Relaxed structures: PtSeTe on BiITe

In the stack, the two sheets are strained by up to about 3% to share a cell.

The stack (Bi3I3Pt4Se4Te7), relaxed in r2SCAN+rVV10:
21
Lattice="7.605 0 0 3.8025 6.5861 0 0 0 24.2738" pbc="T T F"
I 2.532 0.004 7.014
I 6.335 2.19 7.014
I 2.541 4.392 7.013
Bi 7.604 0.001 9.073
Bi 3.803 2.194 9.075
Bi 7.605 4.39 9.073
Te 8.865 2.204 10.778
Te 5.084 4.388 10.77
Te 8.867 6.579 10.782
Te 2.221 1.261 14.532
Te 6.017 1.275 14.527
Te 4.101 4.561 14.539
Te 7.913 4.56 14.521
Pt 0.31 0.172 15.966
Pt 4.118 0.169 15.965
Pt 2.207 3.461 15.967
Pt 6.012 3.466 15.964
Se 4.112 2.365 17.289
Se 7.91 2.366 17.291
Se 6.015 5.662 17.29
Se 9.82 5.656 17.291
